Relaxed structures from a DFT study of an O vacancy in a stack of amorphous HfO2 and amorphous SiO2 between TiN(001) electrodes with 1.7 more O per nm²

They can include metastable forms and reference structures, such as a clean host or a free molecule. Learned potentials proposed many of the starting structures, and made any amorphous part.

A periodic cell (Hf35N65O121Si24Ti65), relaxed in r2SCAN:
310
Lattice="10.79 0 0 0 10.79 0 -0.2897 2.055 31.5144" pbc="T T T"
N 10.613 1.153 0.002
N 5.591 4.43 0.028
N 0.619 7.734 0.018
N 8.91 9.42 0.041
N 2.303 10.234 0.04
N 6.44 0.303 0.05
N 3.988 1.958 0.052
N 8.113 2.753 0.106
Ti 3.54 4.027 0.15
N 9.754 5.287 0.079
Ti 1.056 5.707 0.145
N 7.242 6.891 0.078
N 4.739 8.561 0.068
Ti 4.363 10.641 0.085
Ti 6.017 2.345 0.169
Ti 5.17 6.503 0.153
Ti 2.702 8.155 0.15
N 8.53 0.701 2.105
Ti 10.597 1.119 2.077
N 1.867 1.531 2.079
Ti 3.919 1.928 2.134
N 6.035 2.353 2.133
Ti 8.164 2.763 2.123
N 10.183 3.191 2.095
Ti 1.426 3.556 2.136
N 3.531 4.016 2.129
N 7.686 4.838 2.112
Ti 9.722 5.261 2.128
N 1.032 5.679 2.118
Ti 3.11 6.089 2.134
N 5.198 6.511 2.131
Ti 7.301 6.934 2.129
N 9.338 7.343 2.099
Ti 0.57 7.775 2.142
N 2.689 8.175 2.119
N 6.864 8.998 2.097
Ti 8.928 9.423 2.119
N 0.204 9.839 2.078
Ti 2.259 10.286 2.128
N 4.369 10.661 2.117
Ti 6.475 0.277 2.15
Ti 5.651 4.44 2.168
Ti 4.804 8.599 2.158
N 6.452 0.279 4.244
N 10.594 1.121 4.239
Ti 6.033 2.351 4.228
N 1.451 3.605 4.244
Ti 3.523 4.023 4.231
N 5.613 4.434 4.249
N 9.755 5.266 4.239
Ti 1.048 5.692 4.218
Ti 5.187 6.511 4.226
N 0.626 7.765 4.231
Ti 2.7 8.169 4.232
N 4.79 8.587 4.246
Ti 6.873 9.004 4.238
N 8.935 9.416 4.231
Ti 0.211 9.837 4.237
N 2.287 10.255 4.233
Ti 4.368 10.67 4.228
Ti 8.524 0.707 4.301
Ti 1.873 1.536 4.28
N 3.942 1.948 4.254
N 8.107 2.771 4.255
Ti 10.169 3.186 4.293
Ti 7.694 4.841 4.284
N 3.117 6.1 4.264
N 7.276 6.922 4.253
Ti 9.345 7.335 4.28
N 6.024 2.354 6.345
N 3.521 4.035 6.341
Ti 5.601 4.449 6.329
Ti 9.76 5.269 6.338
N 5.2 6.514 6.342
Ti 0.636 7.771 6.33
Ti 4.805 8.576 6.33
Ti 8.945 9.407 6.34
Ti 2.29 10.254 6.334
Ti 6.464 11.047 6.338
N 8.525 0.693 6.378
Ti 10.599 1.101 6.385
N 1.867 1.542 6.363
Ti 3.942 1.974 6.407
Ti 8.089 2.774 6.398
N 10.165 3.189 6.395
Ti 1.433 3.627 6.362
N 7.683 4.844 6.373
N 1.041 5.697 6.361
Ti 3.137 6.102 6.417
Ti 7.261 6.921 6.398
N 9.352 7.337 6.388
N 2.717 8.182 6.357
N 6.874 8.996 6.397
N 0.225 9.833 6.379
N 4.375 10.665 6.356
Ti 8.5 0.633 8.432
Ti 1.842 1.534 8.406
Ti 6.006 2.35 8.419
Ti 10.171 3.245 8.435
Ti 3.506 4.067 8.4
N 5.583 4.44 8.386
Ti 7.665 4.801 8.44
N 9.764 5.257 8.429
Ti 0.991 5.755 8.445
Ti 5.212 6.532 8.421
N 0.645 7.775 8.444
N 4.819 8.61 8.42
N 8.976 9.402 8.425
N 2.327 10.271 8.433
Ti 4.406 10.6 8.36
N 3.924 1.948 8.517
N 1.409 3.663 8.505
Ti 9.399 7.339 8.471
Ti 2.724 8.24 8.454
Ti 6.88 9.045 8.541
Ti 0.265 9.763 8.467
N 6.436 11.052 8.457
N 10.611 1.088 8.589
N 8.085 2.751 8.611
N 3.13 6.132 8.587
N 7.287 6.908 8.558
O 5.92 2.415 10.45
O 7.636 4.762 10.509
O 5.241 6.513 10.545
O 2.882 8.181 10.519
O 8.599 11.462 10.475
O 1.753 1.893 10.557
Hf 3.893 2.099 10.645
O 3.209 4.066 10.608
O 1.075 5.908 10.598
O 9.295 7.119 10.56
O 7.205 8.893 10.573
O 0.593 9.871 10.568
O 10.119 3.021 10.67
Hf 3.303 6.223 10.755
Hf 7.238 6.768 10.755
Hf 7.837 2.782 10.885
Hf -0.065 0.946 10.955
Hf 1.048 3.971 11.231
O 3.953 10.833 11.206
Hf 2.276 9.689 11.75
Hf 7.98 10.12 11.978
Hf 10.506 7.027 12.076
O 6.965 1.096 12.547
O 4.282 2.2 12.648
O 10.558 5.058 12.641
O 9.589 0.926 12.664
O 2.688 5.517 12.704
O 1.418 8.034 12.694
O 9.452 8.86 12.705
O 1.259 11.213 12.685
O 8.084 3.45 12.888
O 7.261 6.585 12.876
O 6.2 9.444 12.884
O 1.594 3.18 13.042
O 5.206 4.577 12.993
Hf 5.022 11.135 13.05
O 4.273 7.512 13.624
Hf 3.528 3.8 13.667
O 3.382 10.052 13.825
Hf 6.862 4.728 13.892
Hf 8.414 1.729 14.007
Hf 2.468 6.986 14.077
Hf 6.148 7.837 14.111
O 10.11 6.951 14.244
Hf 1.177 1.624 14.297
O 8.155 10.375 14.437
O 10.222 2.822 14.618
Hf 10.401 4.918 14.667
Hf 9.69 8.972 14.735
O 3.122 2.075 14.847
O 5.56 11.484 14.972
O 6.551 3.141 15.243
O 1.484 5.522 15.172
O 6.075 6.122 15.25
O 1.539 8.507 15.378
O 7.903 8.172 15.533
O 4.084 4.212 15.649
O 8.434 4.958 15.574
O 5.39 8.999 15.699
Hf 3.425 9.446 15.741
O 8.235 1.518 16.052
Hf 4.694 2.145 16.194
O 3.321 7.097 16.195
Hf 6.903 10.361 16.169
O 1.155 1.808 16.407
Hf 4.843 5.736 16.762
O 10.107 8.138 16.771
O 3.339 11.096 16.785
Hf 10.109 11.852 16.807
O 10.43 5.643 16.856
Hf 8.485 6.693 16.926
Hf 1.203 6.995 16.861
Hf 7.775 3.329 16.985
O 9.759 2.964 17.431
O 6.072 11.802 17.401
O 5.908 4.036 17.604
O 8.73 10.426 17.575
O 6.554 6.78 17.707
Hf 2.127 1.473 18.14
O 6.566 9.413 18.061
O 3.89 2.548 18.16
O 0.463 10.896 18.246
O 8.465 4.936 18.32
O 1.272 8.333 18.413
O 1.518 5.652 18.5
Hf -0.127 4.351 18.552
O 4.215 6.32 18.618
Hf 10.104 9.198 18.602
O 3.903 9.038 18.706
O 7.462 2.259 18.944
O 1.181 2.983 19.017
O 8.914 7.449 19.001
Hf 5.53 7.96 19.049
Hf 7.103 10.974 19.177
Hf 5.615 3.048 19.302
Hf 2.364 9.109 19.905
Hf 2.805 5.705 20.029
O 2.663 11.279 19.989
Hf 8.198 5.899 20.136
O 8.892 10.353 20.129
O 5.331 11.919 20.06
O 4.415 4.475 20.54
O 9.972 4.741 20.527
O 0.267 9.204 20.546
O 6.862 4.249 20.601
O 6.112 6.618 20.596
O 6.343 9.351 20.569
O 2.937 7.485 20.803
Si 3.962 11.616 20.905
Si 5.702 5.188 21.277
O 1.575 5.033 21.446
Si 9.896 10.007 21.371
O 4.177 10.18 21.641
O 3.833 2.079 21.925
Si 0.149 4.493 21.903
O 8.286 6.291 22.045
Si 5.747 9.763 22.012
O 10.549 11.283 22.053
O 0.24 2.943 22.326
O 9.164 9.08 22.465
O 6.53 11.1 22.513
O 5.585 5.121 22.864
Si 0.417 1.544 23.074
O 10.275 5.202 23.193
O 5.671 8.692 23.209
O 1.975 11.936 23.311
Si 3.393 1.876 23.513
O 6.518 2.762 23.49
Si 8.842 5.902 23.501
O 0.609 8.44 23.661
Si 6.219 12.003 23.848
Si 9.788 8.613 23.899
O 3.191 9.145 23.985
Si 6.341 4.279 24.055
O 4.617 11.808 24.15
O 7.792 4.943 24.284
O 3.219 3.184 24.439
O 9.088 7.245 24.361
Si 4.631 8.54 24.446
O 10.519 12.186 24.523
Si 1.775 8.86 24.718
O 4.36 6.983 24.794
O 9.577 9.764 24.995
O 7.115 11.478 25.043
O 5.409 4.246 25.374
O 1.304 10.209 25.457
Si -0.169 10.893 25.525
Si 3.861 3.906 25.77
O 1.989 7.648 25.771
O 5.139 9.195 25.84
O 2.983 5.226 26.071
Si 3.326 6.777 26.053
Si 7.199 11.595 26.67
O 7.923 2.218 26.951
O 10.318 11.316 27.014
O 3.788 3.112 27.154
O 7.904 10.224 27.157
O 5.668 11.744 27.189
O 4.045 7.37 27.387
Si 4.955 8.729 27.416
O 8.268 4.821 27.588
O 8.724 7.512 27.609
O 1.749 12.437 27.657
O 10.232 3.013 27.816
Si 8.632 3.275 27.972
O 6.362 8.469 28.119
Si 7.95 8.892 28.109
Si 0.173 12.376 28.061
O 4.211 9.899 28.277
Si 2.874 2.551 28.385
Si 8.588 6.136 28.527
Si 5.048 11.28 28.614
O 3.98 12.398 29.215
O 2.141 3.531 29.409
O 9.854 5.658 29.44
O 8.144 2.921 29.466
O 8.709 9.3 29.47
O -0.034 11.833 29.535
O 7.393 6.518 29.557
O 6.284 11.058 29.582
Ti 8.205 2.783 31.29
Ti 1.667 3.593 31.286
Ti 9.944 5.288 31.268
Ti 9.005 9.368 31.281
Ti 7.347 6.861 31.37
Ti 6.561 11.078 31.445
Ti -0.078 11.86 31.378
N 1.189 5.659 31.508
N 2.824 8.149 31.498

A periodic cell (Hf35N65O121Si24Ti65), relaxed in HSE06:
310
Lattice="10.79 0 0 0 10.79 0 -0.2897 2.055 31.5144" pbc="T T T"
N 1.475 3.591 0.045
N 6.427 0.297 0.079
N 10.603 1.158 0.053
N 3.966 1.961 0.069
N 8.105 2.765 0.142
N 5.583 4.44 0.062
N 9.743 5.296 0.126
N 7.237 6.875 0.14
N 0.608 7.741 0.064
N 4.718 8.557 0.108
N 8.905 9.423 0.073
N 2.301 10.251 0.091
Ti 4.362 10.632 0.138
Ti 5.999 2.322 0.216
Ti 3.522 4.044 0.191
Ti 1.079 5.724 0.193
Ti 5.114 6.514 0.198
Ti 2.685 8.14 0.193
N 8.513 0.706 2.128
Ti 10.601 1.114 2.111
N 1.859 1.535 2.103
Ti 3.904 1.931 2.145
Ti 8.164 2.76 2.133
N 10.171 3.196 2.105
N 7.678 4.829 2.128
N 1.018 5.679 2.14
Ti 3.108 6.081 2.124
Ti 7.287 6.928 2.138
N 9.334 7.348 2.117
N 2.671 8.179 2.136
N 6.854 9.005 2.101
N 0.189 9.838 2.085
N 4.367 10.661 2.138
Ti 6.461 0.298 2.179
N 6.025 2.357 2.159
Ti 1.406 3.526 2.181
N 3.522 4.014 2.152
Ti 5.67 4.445 2.207
Ti 9.679 5.266 2.163
N 5.188 6.511 2.152
Ti 0.552 7.792 2.19
Ti 4.818 8.598 2.199
Ti 8.899 9.413 2.166
Ti 2.247 10.315 2.161
N 10.585 1.124 4.242
Ti 6.015 2.324 4.208
N 1.445 3.605 4.241
Ti 3.515 4.039 4.232
N 9.745 5.262 4.234
Ti 1.072 5.721 4.218
Ti 5.135 6.522 4.207
N 7.263 6.92 4.249
N 0.608 7.769 4.224
Ti 6.88 9.025 4.24
N 8.93 9.418 4.236
Ti 0.18 9.815 4.234
N 2.277 10.255 4.234
Ti 4.391 10.682 4.226
N 6.443 11.06 4.248
Ti 8.472 0.734 4.342
Ti 1.891 1.536 4.306
N 3.925 1.952 4.265
N 8.098 2.779 4.254
Ti 10.158 3.214 4.311
N 5.592 4.439 4.255
Ti 7.657 4.815 4.31
N 3.114 6.103 4.278
Ti 9.366 7.301 4.315
Ti 2.662 8.15 4.253
N 4.774 8.588 4.251
N 6.015 2.354 6.338
Ti 1.405 3.591 6.323
N 3.513 4.038 6.323
Ti 5.615 4.476 6.295
Ti 9.721 5.269 6.299
N 5.188 6.516 6.321
Ti 0.637 7.794 6.281
N 2.71 8.184 6.35
Ti 4.807 8.558 6.29
Ti 8.923 9.395 6.312
Ti 2.268 10.3 6.299
N 4.367 10.668 6.348
Ti 6.463 11.041 6.318
N 8.515 0.692 6.368
Ti 10.601 1.093 6.362
N 1.858 1.551 6.356
Ti 3.916 2.001 6.419
Ti 8.083 2.781 6.408
N 10.145 3.191 6.398
N 7.673 4.844 6.373
N 1.032 5.699 6.356
Ti 3.176 6.083 6.442
Ti 7.212 6.915 6.404
N 9.338 7.334 6.392
N 6.867 9.001 6.399
N 0.209 9.829 6.386
Ti 4.435 10.605 8.318
Ti 8.45 0.664 8.391
Ti 1.857 1.507 8.369
Ti 5.982 2.315 8.401
Ti 10.174 3.295 8.398
Ti 3.507 4.067 8.373
N 5.567 4.448 8.361
Ti 7.625 4.771 8.409
N 9.755 5.251 8.406
Ti 0.999 5.771 8.405
Ti 5.177 6.552 8.402
Ti 9.425 7.312 8.432
N 0.639 7.782 8.422
Ti 2.677 8.253 8.409
N 4.813 8.613 8.376
N 8.974 9.404 8.393
Ti 0.211 9.736 8.448
N 2.32 10.275 8.392
N 6.423 11.05 8.449
N 3.91 1.939 8.499
N 1.397 3.669 8.478
N 7.277 6.906 8.531
Ti 6.887 9.066 8.524
N 10.614 1.083 8.556
N 8.081 2.757 8.598
N 3.114 6.143 8.555
O 5.912 2.41 10.419
O 8.585 11.467 10.431
O 1.743 1.9 10.517
O 7.618 4.761 10.475
O 5.225 6.536 10.524
O 9.287 7.115 10.525
O 2.864 8.196 10.467
O 7.198 8.899 10.521
O 0.58 9.878 10.511
Hf 3.881 2.109 10.617
O 10.115 3.025 10.632
O 3.199 4.076 10.575
O 1.07 5.901 10.564
Hf 3.285 6.231 10.698
Hf 7.223 6.766 10.707
Hf -0.082 0.954 10.893
Hf 7.825 2.784 10.852
Hf 1.049 3.964 11.193
O 3.946 10.844 11.178
Hf 2.267 9.705 11.706
Hf 7.976 10.121 11.942
Hf 10.498 7.028 12.043
O 6.972 1.092 12.522
O 9.57 0.891 12.609
O 4.28 2.204 12.618
O 10.578 5.064 12.618
O 1.416 8.038 12.649
O 1.241 11.227 12.629
O 2.742 5.547 12.68
O 9.433 8.846 12.681
O 7.244 6.588 12.85
O 6.198 9.442 12.848
O 8.087 3.439 12.87
O 1.623 3.188 13.003
O 5.231 4.563 12.978
Hf 5.03 11.148 13.019
Hf 3.545 3.814 13.643
O 4.238 7.615 13.733
O 3.365 10.113 13.776
Hf 6.878 4.734 13.878
Hf 8.442 1.714 13.972
Hf 2.442 6.989 14.055
Hf 6.166 7.85 14.106
O 10.136 6.952 14.213
Hf 1.208 1.624 14.256
O 8.147 10.364 14.424
O 10.253 2.816 14.566
Hf 10.413 4.92 14.646
Hf 9.687 8.966 14.709
O 3.136 2.102 14.83
O 5.564 11.492 14.947
O 6.561 3.149 15.24
O 1.49 5.523 15.152
O 6.072 6.127 15.223
O 1.556 8.503 15.356
O 7.922 8.149 15.505
O 4.104 4.223 15.632
O 8.452 4.96 15.554
O 5.424 9.019 15.691
Hf 3.452 9.438 15.66
O 8.254 1.519 16.02
Hf 4.718 2.166 16.166
O 3.312 7.086 16.218
Hf 6.91 10.388 16.165
O 1.168 1.765 16.368
O 10.451 5.644 16.84
Hf 4.854 5.746 16.753
O 10.114 8.144 16.762
O 3.348 11.058 16.752
Hf 10.123 11.844 16.784
Hf 8.505 6.69 16.923
Hf 1.224 7.002 16.861
Hf 7.784 3.321 16.972
O 9.769 2.96 17.396
O 6.094 11.833 17.383
O 5.918 4.04 17.593
O 8.73 10.447 17.588
O 6.565 6.788 17.684
Hf 2.154 1.436 18.101
O 3.906 2.532 18.131
O 6.566 9.436 18.064
O 0.467 10.889 18.227
O 8.486 4.933 18.303
O 1.274 8.336 18.416
Hf -0.105 4.336 18.527
O 1.526 5.651 18.499
O 4.239 6.313 18.628
Hf 10.11 9.201 18.6
O 3.927 9.021 18.775
O 7.47 2.263 18.939
O 1.198 2.96 18.951
O 8.922 7.44 18.99
Hf 5.56 7.958 19.053
Hf 7.12 10.982 19.178
Hf 5.62 3.046 19.284
Hf 2.365 9.091 19.921
Hf 2.816 5.691 20.027
O 2.684 11.271 19.979
Hf 8.223 5.88 20.129
O 8.901 10.355 20.142
O 5.342 11.927 20.067
O 4.441 4.469 20.538
O 9.995 4.726 20.51
O 0.264 9.203 20.54
O 6.881 4.245 20.585
O 6.14 6.608 20.591
O 6.356 9.361 20.584
O 2.891 7.456 20.819
Si 3.972 11.612 20.905
Si 5.729 5.178 21.271
O 1.595 4.964 21.428
Si 9.908 10.005 21.379
O 4.189 10.185 21.653
O 3.83 2.067 21.93
Si 0.158 4.472 21.894
O 8.304 6.272 22.037
Si 5.754 9.769 22.025
O 10.581 11.267 22.064
O 0.196 2.929 22.343
O 9.189 9.084 22.483
O 6.539 11.093 22.549
O 5.615 5.104 22.858
Si 0.413 1.539 23.093
O 10.3 5.211 23.175
O 5.667 8.694 23.22
O 1.975 11.968 23.341
Si 3.403 1.886 23.521
O 6.538 2.753 23.514
Si 8.862 5.893 23.492
O 0.622 8.429 23.689
Si 9.803 8.606 23.915
Si 6.227 12 23.878
O 3.193 9.14 24.01
Si 6.361 4.273 24.06
O 4.623 11.818 24.162
O 7.815 4.934 24.278
O 3.244 3.194 24.448
O 9.099 7.234 24.355
Si 4.635 8.538 24.46
O 10.513 12.16 24.537
Si 1.783 8.851 24.746
O 4.365 6.984 24.806
O 9.591 9.744 25.024
O 7.112 11.487 25.086
O 5.426 4.25 25.378
O 1.31 10.199 25.48
Si -0.162 10.879 25.549
Si 3.88 3.906 25.782
O 2.003 7.643 25.798
O 5.145 9.187 25.853
O 3.004 5.225 26.088
Si 3.341 6.775 26.069
Si 7.209 11.593 26.713
O 7.925 2.216 27.005
O 10.337 11.312 27.038
O 3.788 3.111 27.166
O 7.922 10.229 27.205
O 5.683 11.732 27.236
O 4.063 7.364 27.4
Si 4.968 8.724 27.427
O 8.285 4.821 27.647
O 8.744 7.511 27.668
O 1.75 12.438 27.689
O 10.23 2.999 27.865
Si 8.636 3.271 28.024
O 6.376 8.464 28.125
Si 7.96 8.89 28.15
Si 0.179 12.366 28.099
O 4.224 9.885 28.295
Si 2.883 2.547 28.403
Si 8.6 6.137 28.583
Si 5.047 11.266 28.649
O 3.979 12.388 29.23
O 2.152 3.52 29.436
O 8.143 2.926 29.516
O 9.853 5.663 29.511
O 8.696 9.292 29.525
O 7.394 6.523 29.6
O 6.264 11.043 29.638
O -0.022 11.829 29.578
Ti 8.189 2.788 31.329
Ti 1.705 3.594 31.301
Ti 9.946 5.291 31.328
Ti 9.017 9.35 31.321
Ti 7.315 6.846 31.396
Ti -0.114 11.854 31.413
N 2.816 8.152 31.482
Ti 6.57 11.121 31.482

A periodic cell (Hf35N65O121Si24Ti65), relaxed in HSE06:
310
Lattice="10.79 0 0 0 10.79 0 -0.2897 2.055 31.5144" pbc="T T T"
N 10.55 1.123 0.042
N 1.419 3.567 0.041
N 6.364 0.28 0.074
N 3.907 1.935 0.071
N 8.047 2.749 0.142
N 5.528 4.418 0.058
N 9.687 5.277 0.122
N 7.178 6.851 0.131
N 0.554 7.72 0.059
N 4.659 8.543 0.099
N 8.857 9.408 0.069
N 2.242 10.234 0.101
Ti 4.315 10.606 0.126
Ti 5.939 2.299 0.215
Ti 3.46 4.032 0.186
Ti 1.023 5.692 0.187
Ti 5.061 6.494 0.191
Ti 2.624 8.11 0.188
N 8.455 0.684 2.126
Ti 10.549 1.078 2.119
N 1.8 1.513 2.111
Ti 3.85 1.898 2.147
Ti 8.1 2.742 2.13
N 10.115 3.17 2.095
N 3.464 3.992 2.145
N 7.62 4.809 2.122
N 0.962 5.656 2.132
Ti 3.051 6.065 2.115
N 5.131 6.492 2.146
Ti 7.228 6.9 2.13
N 9.276 7.329 2.106
N 2.616 8.159 2.137
N 6.795 8.984 2.1
N 0.134 9.818 2.082
Ti 2.188 10.29 2.149
N 4.306 10.637 2.142
Ti 6.399 0.283 2.172
N 5.966 2.335 2.158
Ti 1.35 3.501 2.174
Ti 5.614 4.421 2.201
Ti 9.618 5.25 2.163
Ti 0.504 7.79 2.186
Ti 4.747 8.581 2.19
Ti 8.847 9.39 2.161
N 10.524 1.103 4.241
Ti 5.949 2.29 4.199
N 8.036 2.757 4.248
N 1.387 3.575 4.227
Ti 3.446 4.024 4.227
N 5.534 4.414 4.248
N 9.687 5.236 4.225
Ti 1.018 5.679 4.216
Ti 5.079 6.507 4.201
N 7.206 6.897 4.242
N 0.548 7.746 4.221
Ti 2.604 8.122 4.25
N 4.715 8.565 4.249
Ti 6.822 9.016 4.231
N 8.869 9.397 4.223
N 6.381 11.041 4.249
Ti 8.402 0.703 4.333
Ti 1.842 1.517 4.322
N 3.865 1.927 4.269
Ti 10.107 3.177 4.291
Ti 7.603 4.795 4.301
N 3.055 6.079 4.264
Ti 9.302 7.289 4.294
Ti 0.117 9.815 4.258
N 2.215 10.238 4.256
Ti 4.337 10.644 4.265
Ti 10.547 1.069 6.348
N 5.952 2.33 6.337
Ti 1.341 3.561 6.307
N 3.453 4.009 6.313
Ti 5.569 4.441 6.286
Ti 9.646 5.256 6.277
N 0.972 5.67 6.344
N 5.129 6.492 6.304
Ti 0.578 7.771 6.274
N 2.649 8.158 6.337
Ti 4.742 8.545 6.297
Ti 8.873 9.368 6.295
Ti 6.374 11.028 6.33
N 8.448 0.673 6.366
N 1.798 1.524 6.372
Ti 3.855 1.956 6.424
Ti 8.018 2.771 6.398
N 10.084 3.168 6.392
N 7.614 4.825 6.368
Ti 3.121 6.071 6.42
Ti 7.152 6.882 6.394
N 9.279 7.311 6.38
N 6.805 8.983 6.392
N 0.144 9.808 6.386
Ti 2.212 10.258 6.368
N 4.3 10.636 6.356
Ti 3.441 4.038 8.347
N 5.512 4.422 8.342
Ti 4.4 10.569 8.336
Ti 8.381 0.666 8.398
Ti 1.767 1.556 8.398
Ti 5.92 2.309 8.407
Ti 10.118 3.257 8.403
N 1.351 3.614 8.428
Ti 7.587 4.747 8.416
N 9.69 5.228 8.386
Ti 0.931 5.695 8.399
Ti 5.135 6.527 8.379
Ti 9.367 7.272 8.424
N 0.571 7.755 8.408
Ti 2.616 8.155 8.384
N 4.763 8.578 8.367
N 8.894 9.382 8.379
Ti 0.068 9.742 8.436
N 10.538 1.092 8.522
N 3.85 1.919 8.515
N 3.055 6.094 8.504
N 7.223 6.895 8.512
Ti 6.854 9.06 8.524
N 6.365 11.043 8.462
N 8.019 2.744 8.592
N 2.27 10.233 8.656
O 8.509 0.68 10.445
O 5.839 2.462 10.432
O 2.879 8.088 10.4
O 0.205 9.887 10.425
O 3.116 4.025 10.545
O 7.567 4.765 10.459
O 1.017 5.801 10.53
O 5.18 6.474 10.507
O 9.231 7.107 10.491
O 1.671 1.882 10.569
Hf 3.85 2.099 10.649
O 10.096 3.046 10.639
Hf 3.249 6.12 10.639
O 7.143 8.906 10.551
Hf 7.167 6.785 10.679
Hf 7.768 2.767 10.89
Hf 10.581 0.995 11.018
Hf 2.154 9.807 11.026
O 3.946 10.855 11.207
Hf 1.028 3.932 11.352
Hf 10.466 7.073 11.994
Hf 7.9 10.146 11.997
O 1.37 8.165 12.358
O 6.837 1.145 12.457
O 1.255 11.071 12.492
O 10.532 5.057 12.602
O 2.69 5.545 12.613
O 9.43 1.101 12.658
O 3.969 2.197 12.692
O 9.365 8.821 12.708
O 7.976 3.488 12.809
O 7.151 6.685 12.811
O 6.102 9.522 12.896
O 5.128 4.508 13.113
Hf 4.95 11.232 13.171
O 1.473 3.13 13.354
Hf 6.865 4.862 13.79
Hf 2.297 7.171 13.819
Hf 3.434 3.918 13.907
O 4.123 7.825 13.921
Hf 8.114 1.769 14.056
O 10.438 6.988 14.151
Hf 6.137 7.941 14.167
O 3.316 10.441 14.2
Hf 1.801 1.134 14.251
O 8.208 10.403 14.369
Hf 10.596 4.843 14.618
Hf 9.767 8.98 14.738
O 5.945 11.655 14.931
O 3.52 2.121 15.049
O 9.678 3.026 15.007
O 1.762 5.532 15.02
O 6.796 3.254 15.144
O 6.037 6.19 15.183
O 1.679 8.403 15.348
O 8.544 5.246 15.47
O 7.997 8.125 15.457
O 4.224 4.291 15.781
O 5.546 9.124 15.762
Hf 3.53 9.244 15.904
O 8.231 1.476 16.181
O 1.3 1.944 16.193
Hf 5.123 2.331 16.235
Hf 7.139 10.367 16.254
Hf 10.271 1.107 16.548
O 3.479 7.118 16.511
Hf 8.234 3.531 16.714
O -0.055 5.37 16.748
O 10.315 7.918 16.699
Hf 4.995 5.777 16.847
Hf 1.409 6.859 16.826
Hf 8.628 6.74 16.928
O 9.218 10.114 16.874
O 3.187 10.808 16.958
O 6.237 3.917 17.495
O 6.136 11.662 17.523
O 9.892 2.811 17.657
O 6.709 6.8 17.662
Hf 2.284 1.525 17.962
O 4.108 2.544 18.074
O 7.008 9.385 18.15
O 0.519 11.041 18.087
O 8.674 4.982 18.246
O 1.462 8.436 18.242
Hf 10.316 9.23 18.402
Hf 0.088 4.295 18.57
O 1.639 5.751 18.596
O 4.186 9.017 18.738
O 4.475 6.255 18.758
O 1.485 3.065 18.998
O 9.115 7.464 18.981
Hf 5.784 7.959 19.084
O 7.549 2.129 19.236
Hf 5.833 3.075 19.289
Hf 7.036 11.011 19.352
Hf 2.523 9.151 19.783
O 9.009 10.349 19.929
O 2.727 11.319 19.892
Hf 2.955 5.717 20.103
Hf 8.431 5.911 20.125
O 5.322 12.02 20.144
O 0.429 9.309 20.391
O 7.052 4.322 20.546
O 10.169 4.771 20.53
O 4.603 4.483 20.604
O 6.328 6.669 20.624
O 6.351 9.401 20.652
O 2.98 7.533 20.761
Si 3.926 11.699 20.907
Si 10.006 10.042 21.199
Si 5.899 5.227 21.274
O 1.735 5.047 21.541
O 4.154 10.257 21.651
O 3.744 2.129 21.948
Si 0.293 4.517 21.946
O 8.421 6.224 22.04
O 10.577 11.32 21.962
Si 5.7 9.827 22.065
O 0.327 2.956 22.32
O 9.299 9.083 22.299
O 6.528 11.136 22.558
O 5.762 5.172 22.864
Si 0.431 1.538 23.037
O 10.385 5.2 23.237
O 5.639 8.743 23.245
O 1.969 11.919 23.366
Si 3.369 1.9 23.535
O 6.581 2.789 23.543
Si 8.94 5.888 23.516
O 0.652 8.47 23.634
Si 9.827 8.652 23.784
Si 6.228 12.043 23.889
Si 6.42 4.312 24.089
O 3.191 9.197 24.051
O 4.623 11.867 24.158
O 7.885 4.956 24.336
O 9.135 7.292 24.285
O 3.204 3.2 24.47
Si 4.619 8.567 24.488
O 10.49 12.188 24.467
Si 1.764 8.881 24.74
O 4.342 7.009 24.809
O 9.554 9.798 24.879
O 7.088 11.487 25.095
O 5.416 4.275 25.364
O 1.251 10.205 25.486
Si -0.211 10.908 25.481
Si 3.87 3.923 25.78
O 1.971 7.656 25.781
O 5.139 9.195 25.885
O 2.989 5.238 26.086
Si 3.308 6.791 26.062
Si 7.174 11.578 26.719
O 7.881 2.204 27.019
O 10.275 11.348 26.97
O 3.768 3.127 27.17
O 7.89 10.209 27.202
O 5.645 11.718 27.239
O 4.019 7.372 27.405
Si 4.932 8.723 27.448
O 8.232 4.808 27.648
O 8.695 7.496 27.673
O 1.708 12.446 27.668
O 10.185 2.999 27.876
Si 8.589 3.262 28.031
Si 0.133 12.36 28.064
O 6.334 8.461 28.158
Si 7.919 8.878 28.156
O 4.178 9.881 28.311
Si 2.843 2.551 28.388
Si 8.55 6.121 28.584
Si 5.003 11.263 28.651
O 3.932 12.387 29.226
O 2.103 3.512 29.43
O 8.092 2.916 29.522
O 9.799 5.642 29.515
O 8.658 9.279 29.53
O -0.066 11.8 29.543
O 7.34 6.502 29.598
O 6.221 11.04 29.639
Ti 8.132 2.765 31.331
Ti 1.653 3.583 31.289
Ti 9.887 5.263 31.33
Ti 8.97 9.327 31.327
Ti 7.258 6.826 31.388
Ti -0.184 11.855 31.375
N 2.759 8.13 31.473
Ti 6.513 11.1 31.483
